Relaxed structures: P63/m Si3N4(11-20) on R-3m RbLuO2(0001)

2 cells of Si3N4(11-20) on 8 of RbLuO2(0001), with [0001] along [1-100]; the film is strained by +2.3% and +0.4% in the plane and −1.1% along its normal. The learned potential PET-MAD placed the film on the substrate, for up to three pairs of terminations. DFT then relaxed up to 6 Å on each side of the interface, with the rest of the substrate held and the rest of the film rigid, and the same atoms of each slab alone.

The strained slab of P63/m Si3N4(11-20) alone (80 N and 60 Si atoms), relaxed in r2SCAN+rVV10:
140
Lattice="-5.0497 -2.9154 0 6.7329 -11.6617 0 0 0 33.6" pbc="T T F"
N 0.14 -8.201 6.924
N 2.665 -6.743 6.924
Si -1.321 -8.586 7.494
Si 1.204 -7.128 7.494
N -2.271 -6.939 7.8
N 0.254 -5.482 7.8
Si -1.385 -5.56 8.208
Si 1.14 -4.102 8.208
N -4.36 -3.321 8.207
N -1.835 -1.863 8.207
Si -2.95 -2.847 8.871
Si -0.425 -1.389 8.871
N -1.116 -8.94 9.343
N 1.409 -7.483 9.343
N -2.011 -4.474 9.271
N 0.513 -3.016 9.271
Si -0.402 -10.177 10.169
Si 2.123 -8.72 10.169
N 1.309 -10.226 10.366
N 3.834 -8.768 10.366
Si -1.657 -8.003 10.641
Si 0.868 -6.546 10.641
N -3.248 -2.33 10.628
N -0.724 -0.872 10.628
N -0.851 -6.484 10.804
N 1.674 -5.027 10.804
Si -1.75 -4.927 10.866
Si 0.775 -3.469 10.866
Si 2.002 -14.339 11.398
Si 4.526 -12.881 11.398
N 1.105 -12.787 11.625
N 3.63 -11.33 11.625
Si 1.914 -11.273 11.67
Si 4.439 -9.816 11.67
N -3.204 -5.323 11.704
N -0.679 -3.866 11.704
N -0.969 -9.196 11.904
N 1.556 -7.738 11.904
Si 0.506 -8.836 12.851
Si 3.031 -7.379 12.851
N 1.357 -10.307 13.039
N 3.881 -8.849 13.039
N -4.425 -3.209 13.056
N -1.899 -1.751 13.056
Si -3.561 -4.705 13.255
Si -1.036 -3.247 13.255
N -2.042 -4.421 14.054
N 0.483 -2.963 14.054
Si 1.782 -13.958 14.421
Si 4.307 -12.5 14.421
N 0.093 -8.123 14.386
N 2.618 -6.665 14.386
N 2.562 -12.391 14.46
N 5.087 -10.934 14.46
Si 1.689 -10.881 14.629
Si 4.214 -9.423 14.629
Si -1.408 -8.438 15.207
Si 1.117 -6.98 15.207
N 0.188 -11.196 15.45
N 2.713 -9.738 15.45
N -2.279 -6.927 15.376
N 0.245 -5.469 15.376
Si -1.501 -5.36 15.415
Si 1.024 -3.903 15.415
N -4.41 -3.237 15.781
N -1.885 -1.779 15.781
Si -2.891 -2.952 16.581
Si -0.366 -1.494 16.581
N -1.061 -9.037 16.797
N 1.464 -7.579 16.797
N -2.025 -4.451 16.797
N 0.5 -2.994 16.797
Si -0.195 -10.536 17.012
Si 2.33 -9.078 17.012
N 1.325 -10.252 17.811
N 3.85 -8.794 17.811
N -3.273 -2.292 18.143
N -0.748 -0.834 18.143
Si -1.584 -8.127 18.178
Si 0.941 -6.669 18.178
N -0.804 -6.561 18.217
N 1.721 -5.103 18.217
Si -1.678 -5.05 18.386
Si 0.847 -3.592 18.386
Si 1.959 -14.269 18.964
Si 4.484 -12.811 18.964
N 1.087 -12.758 19.133
N 3.612 -11.3 19.133
Si 1.865 -11.191 19.172
Si 4.39 -9.733 19.172
N -3.178 -5.365 19.207
N -0.653 -3.907 19.207
N -1.043 -9.068 19.538
N 1.482 -7.61 19.538
Si 0.476 -8.783 20.338
Si 3.001 -7.325 20.338
N 1.341 -10.282 20.554
N 3.866 -8.824 20.554
N -4.427 -3.206 20.554
N -1.902 -1.748 20.554
Si -3.581 -4.669 20.735
Si -1.056 -3.211 20.735
N -2.107 -4.307 21.69
N 0.418 -2.849 21.69
Si 1.747 -13.9 21.914
Si 4.272 -12.442 21.914
N 0.126 -8.177 21.898
N 2.651 -6.719 21.898
N 2.553 -12.379 21.984
N 5.078 -10.922 21.984
Si 1.657 -10.831 22.189
Si 4.181 -9.374 22.189
Si -1.335 -8.561 22.711
Si 1.19 -7.104 22.711
N -2.227 -7.014 22.767
N 0.298 -5.557 22.767
Si -1.42 -5.497 22.93
Si 1.105 -4.04 22.93
N 0.173 -11.177 22.977
N 2.698 -9.719 22.977
N -4.381 -3.282 23.227
N -1.857 -1.824 23.227
Si -2.669 -3.332 23.396
Si -0.144 -1.874 23.396
N -1.959 -4.569 24.236
N 0.566 -3.112 24.236
N -1.066 -9.031 24.309
N 1.459 -7.574 24.309
Si -0.143 -10.629 24.694
Si 2.382 -9.172 24.694
N 1.26 -10.145 25.381
N 3.785 -8.687 25.381
Si -1.692 -7.952 25.385
Si 0.833 -6.494 25.385
N -0.804 -6.573 25.778
N 1.721 -5.115 25.778
Si -1.775 -4.892 26.072
Si 0.75 -3.434 26.072
N -3.224 -5.296 26.656
N -0.699 -3.838 26.656

The interface (24 Lu, 80 N, 48 O, 24 Rb and 60 Si atoms), relaxed in r2SCAN+rVV10:
236
Lattice="-5.0497 -2.9154 0 6.7329 -11.6617 0 0 0 53.76" pbc="T T F"
Rb 3.274 -11.717 6.82
Rb 1.591 -8.802 6.82
Rb -0.092 -5.886 6.82
Rb -1.775 -2.971 6.82
O 3.313 -9.748 8.699
O 1.63 -6.832 8.699
O -0.053 -3.917 8.699
O -1.737 -1.001 8.699
O 1.719 -12.611 8.78
O 0.036 -9.696 8.78
O -1.648 -6.78 8.78
O -3.331 -3.865 8.78
Lu 5.058 -10.683 9.779
Lu 3.375 -7.768 9.779
Lu 1.692 -4.853 9.779
Lu 0.008 -1.937 9.779
Lu 3.351 -13.613 9.883
Lu 1.668 -10.697 9.883
Lu -0.015 -7.782 9.883
Lu -1.699 -4.866 9.883
O 3.382 -11.652 11.008
O 5.024 -8.761 10.971
O 1.698 -8.737 11.008
O 0.015 -5.821 11.008
O 3.34 -5.846 10.971
O -1.668 -2.906 11.008
O 1.657 -2.93 10.971
O -0.026 -0.015 10.971
Rb 1.683 -12.634 13.057
Rb 0 -9.718 13.057
Rb 3.366 -9.718 13.057
Rb -1.683 -6.803 13.057
Rb 1.683 -6.803 13.057
Rb -3.366 -3.887 13.057
Rb 0 -3.887 13.057
Rb -1.683 -0.972 13.057
O 1.683 -10.69 15.168
O 5.05 -10.69 15.168
O 0 -7.774 15.168
O 3.366 -7.775 15.168
O -1.683 -4.859 15.168
O 1.683 -4.859 15.168
O -3.366 -1.944 15.168
O 0 -1.944 15.168
Lu 3.366 -11.662 16.279
Lu 1.683 -8.746 16.279
Lu 5.05 -8.746 16.279
Lu 0 -5.831 16.279
Lu 3.366 -5.831 16.279
Lu -1.683 -2.915 16.279
Lu 1.683 -2.915 16.279
Lu 0 0 16.279
O 1.683 -12.634 17.39
O 0 -9.718 17.39
O 3.366 -9.718 17.39
O -1.683 -6.803 17.39
O 1.683 -6.803 17.39
O -3.366 -3.887 17.39
O 0 -3.887 17.39
O -1.683 -0.972 17.39
Rb 1.683 -10.69 19.502
Rb 5.05 -10.69 19.502
Rb 0 -7.774 19.502
Rb 3.366 -7.775 19.502
Rb -1.683 -4.859 19.502
Rb 1.683 -4.859 19.502
Rb -3.366 -1.944 19.502
Rb 0 -1.944 19.502
O -1.687 -8.728 21.544
O 1.697 -8.741 21.529
O 0.032 -11.675 21.567
O 3.356 -11.671 21.609
O -3.368 -5.801 21.611
O -0.018 -5.835 21.573
O -1.713 -2.905 21.607
O 1.696 -14.563 21.656
Lu 0.017 -9.703 22.587
Lu 3.374 -9.704 22.708
Lu -1.711 -6.808 22.737
Lu 1.701 -6.816 22.706
Lu -0.01 -3.867 22.696
Lu 1.685 -12.634 22.826
Lu 5.043 -12.616 22.758
Lu -3.388 -3.884 22.821
O 0.002 -7.795 23.733
O 3.413 -7.757 23.671
O 1.65 -4.886 23.717
O 5.006 -10.668 23.79
O 1.686 -10.648 23.779
O -1.652 -4.845 23.799
O -0.047 -1.972 23.783
O 3.401 -13.573 23.86
Rb 0.032 -5.859 25.63
Rb -0.076 -9.922 25.685
Rb 3.545 -11.053 26.041
Rb -1.749 -2.849 25.991
Si 2.259 -7.229 27.748
N 0.545 -7.116 28.54
N -1.919 -5.745 28.497
N 3.054 -5.662 28.471
N 0.586 -4.3 28.483
N 3.01 -8.466 28.727
N 0.479 -9.914 28.755
Si -0.361 -8.494 28.788
Si 2.236 -4.231 28.812
Si -0.273 -5.693 28.895
Si 2.049 -9.642 29.58
Si 4.511 -8.227 29.575
N 2.835 -11.083 29.767
N 5.363 -9.625 29.774
N -3.171 -3.573 29.798
N -0.656 -2.119 29.793
Si -2.397 -4.949 30.063
Si 0.137 -3.484 30.065
N -0.624 -5.086 30.625
N 1.897 -3.635 30.607
N 1.491 -8.76 31.041
N 4.024 -7.288 31.033
Si -3.598 -2.847 31.241
Si -1.073 -1.39 31.239
Si 3.091 -11.521 31.378
Si 5.618 -10.063 31.382
N 3.95 -13.006 31.513
N 6.476 -11.55 31.514
Si 0.025 -9.122 31.899
Si 2.538 -7.645 31.876
N -0.875 -7.567 31.98
N 1.647 -6.104 31.992
Si -0.087 -6.012 32.115
Si 2.433 -4.554 32.103
N 1.548 -11.761 32.167
N 4.072 -10.304 32.165
N -2.949 -3.974 32.484
N -0.423 -2.517 32.481
Si -1.481 -3.601 33.309
Si 1.045 -2.144 33.309
N 0.332 -9.653 33.506
N 2.855 -8.19 33.493
N -0.608 -5.112 33.481
N 1.918 -3.654 33.476
Si 1.204 -11.164 33.719
Si 3.728 -9.706 33.719
N 2.723 -10.88 34.519
N 5.248 -9.422 34.519
Si -0.186 -8.755 34.886
Si 2.339 -7.297 34.886
N 0.594 -7.189 34.925
N 3.119 -5.731 34.925
N -1.875 -2.92 34.851
N 0.65 -1.462 34.851
Si -0.279 -5.678 35.094
Si 2.246 -4.22 35.094
Si -3.376 -3.235 35.671
Si -0.851 -1.778 35.671
N 2.485 -13.386 35.84
N 5.01 -11.928 35.84
Si 3.264 -11.819 35.879
Si 5.788 -10.362 35.879
N -1.78 -5.993 35.915
N 0.745 -4.535 35.915
N 0.355 -9.696 36.246
N 2.88 -8.238 36.246
Si 1.874 -9.411 37.045
Si 4.399 -7.953 37.045
N 2.74 -10.91 37.261
N 5.265 -9.452 37.261
N -3.029 -3.834 37.261
N -0.504 -2.376 37.261
Si -2.163 -5.333 37.477
Si 0.362 -3.875 37.477
N -0.643 -5.049 38.276
N 1.882 -3.591 38.276
N 1.492 -8.751 38.608
N 4.016 -7.293 38.608
Si -3.552 -2.924 38.643
Si -1.027 -1.466 38.643
N 3.96 -13.019 38.682
N 6.485 -11.562 38.682
Si 3.087 -11.509 38.851
Si 5.612 -10.051 38.851
Si -0.009 -9.066 39.429
Si 2.515 -7.608 39.429
N -0.881 -7.555 39.598
N 1.644 -6.097 39.598
Si -0.103 -5.988 39.637
Si 2.422 -4.531 39.637
N 1.586 -11.824 39.672
N 4.111 -10.366 39.672
N -3.011 -3.865 40.003
N -0.487 -2.407 40.003
Si -1.492 -3.58 40.803
Si 1.032 -2.122 40.803
N 0.338 -9.665 41.019
N 2.862 -8.207 41.019
N -0.627 -5.079 41.019
N 1.898 -3.622 41.019
Si 1.196 -11.164 41.224
Si 3.721 -9.706 41.224
N 2.674 -10.809 42.017
N 5.199 -9.351 42.017
N -1.86 -2.919 42.337
N 0.664 -1.462 42.337
Si -0.215 -8.755 42.37
Si 2.31 -7.297 42.37
N 0.582 -7.224 42.394
N 3.107 -5.766 42.394
Si -0.269 -5.688 42.606
Si 2.256 -4.23 42.606
N 2.499 -13.393 43.127
N 5.024 -11.935 43.127
Si -3.368 -3.232 43.157
Si -0.843 -1.774 43.157
Si 3.298 -11.862 43.322
Si 5.823 -10.405 43.322
N -1.742 -6.049 43.457
N 0.783 -4.592 43.457
N 0.271 -9.514 43.958
N 2.796 -8.056 43.958
Si 2.024 -9.639 44.487
Si 4.548 -8.181 44.487
N 2.819 -11.019 44.712
N 5.344 -9.561 44.712
N -3.045 -3.802 44.693
N -0.52 -2.344 44.693
Si -2.23 -5.228 44.939
Si 0.295 -3.771 44.939
N -0.69 -4.979 45.763
N 1.835 -3.522 45.763
Si -0.065 -8.961 45.971
Si 2.46 -7.504 45.971
N 1.608 -8.933 46.107
N 4.133 -7.475 46.107
N -0.829 -7.636 46.641
N 1.696 -6.178 46.641
Si -0.054 -6.063 46.895
Si 2.471 -4.606 46.895

The strained slab of P63/m Si3N4(11-20) alone (80 N and 60 Si atoms), relaxed in r2SCAN+rVV10:
140
Lattice="-5.0497 -2.9154 0 6.7329 -11.6617 0 0 0 33.6" pbc="T T F"
Si 2.3 -7.224 7.194
N 0.554 -7.095 7.799
N 3.061 -5.647 7.799
Si -0.332 -8.495 7.97
N -1.92 -5.744 7.974
N 0.603 -4.284 7.966
N 2.986 -8.411 8.244
Si -0.266 -5.684 8.25
Si 2.249 -4.232 8.25
N 0.472 -9.887 8.251
Si 2.026 -9.6 9.084
Si 4.495 -8.174 9.084
N 2.812 -11.04 9.315
N 5.349 -9.575 9.315
N -3.158 -3.601 9.343
N -0.635 -2.141 9.342
Si -2.358 -4.987 9.551
Si 0.166 -3.527 9.55
N -0.602 -5.109 10.096
N 1.919 -3.654 10.096
N 1.485 -8.734 10.554
N 4.016 -7.273 10.554
Si -3.594 -2.847 10.78
Si -1.07 -1.389 10.78
Si 3.09 -11.511 10.914
Si 5.617 -10.052 10.914
N 3.95 -12.999 11.014
N 6.476 -11.541 11.014
Si 0.017 -9.1 11.409
Si 2.536 -7.632 11.398
N -0.876 -7.553 11.513
N 1.647 -6.093 11.521
Si -0.086 -6.003 11.622
Si 2.437 -4.547 11.622
N 1.555 -11.765 11.702
N 4.08 -10.308 11.698
N -2.956 -3.953 12.027
N -0.431 -2.495 12.027
Si -1.481 -3.593 12.839
Si 1.044 -2.135 12.84
N 0.329 -9.639 13.023
N 2.852 -8.179 13.017
N -0.609 -5.102 12.997
N 1.917 -3.644 12.997
Si 1.2 -11.15 13.244
Si 3.725 -9.693 13.244
N 2.72 -10.866 14.043
N 5.245 -9.408 14.043
Si -0.189 -8.741 14.41
Si 2.336 -7.284 14.41
N 0.591 -7.175 14.449
N 3.115 -5.717 14.449
N -1.878 -2.906 14.375
N 0.647 -1.449 14.375
Si -0.283 -5.664 14.618
Si 2.242 -4.206 14.618
Si -3.379 -3.222 15.196
Si -0.854 -1.764 15.196
N 2.482 -13.372 15.365
N 5.007 -11.914 15.365
Si 3.26 -11.806 15.404
Si 5.785 -10.348 15.404
N -1.783 -5.979 15.439
N 0.741 -4.521 15.439
N 0.352 -9.682 15.77
N 2.877 -8.225 15.77
Si 1.871 -9.397 16.57
Si 4.395 -7.939 16.57
N 2.736 -10.896 16.786
N 5.261 -9.439 16.786
N -3.032 -3.82 16.786
N -0.507 -2.362 16.786
Si -2.166 -5.319 17.002
Si 0.359 -3.862 17.002
N -0.647 -5.035 17.801
N 1.878 -3.577 17.801
N 1.488 -8.737 18.133
N 4.013 -7.279 18.133
N 3.957 -13.006 18.207
N 6.482 -11.548 18.207
Si -3.556 -2.91 18.168
Si -1.031 -1.453 18.168
Si 3.084 -11.495 18.376
Si 5.609 -10.037 18.376
Si -0.013 -9.052 18.953
Si 2.512 -7.595 18.953
N -0.884 -7.541 19.122
N 1.64 -6.083 19.122
N 1.583 -11.81 19.197
N 4.108 -10.352 19.197
Si -0.106 -5.975 19.161
Si 2.419 -4.517 19.161
N -3.015 -3.851 19.528
N -0.49 -2.394 19.528
Si -1.496 -3.566 20.328
Si 1.029 -2.108 20.328
N 0.334 -9.651 20.543
N 2.859 -8.193 20.543
N -0.63 -5.066 20.544
N 1.895 -3.608 20.544
Si 1.193 -11.15 20.748
Si 3.717 -9.692 20.748
N 2.671 -10.795 21.542
N 5.196 -9.337 21.542
Si -0.218 -8.741 21.894
Si 2.307 -7.283 21.894
N 0.579 -7.211 21.919
N 3.104 -5.753 21.919
N -1.864 -2.905 21.861
N 0.661 -1.448 21.861
Si -0.272 -5.674 22.131
Si 2.252 -4.216 22.131
N 2.495 -13.379 22.652
N 5.02 -11.921 22.652
Si -3.372 -3.218 22.681
Si -0.847 -1.761 22.681
Si 3.295 -11.849 22.846
Si 5.819 -10.391 22.846
N -1.746 -6.036 22.981
N 0.779 -4.578 22.981
N 0.268 -9.5 23.483
N 2.792 -8.042 23.483
Si 2.02 -9.625 24.011
Si 4.545 -8.167 24.011
N 2.816 -11.005 24.237
N 5.341 -9.547 24.237
N -3.048 -3.788 24.218
N -0.523 -2.331 24.218
Si -2.233 -5.215 24.463
Si 0.292 -3.757 24.463
N -0.693 -4.966 25.288
N 1.832 -3.508 25.288
Si -0.068 -8.948 25.496
Si 2.457 -7.49 25.496
N 1.605 -8.919 25.632
N 4.13 -7.461 25.632
N -0.832 -7.622 26.165
N 1.693 -6.165 26.165
Si -0.057 -6.05 26.42
Si 2.468 -4.592 26.42
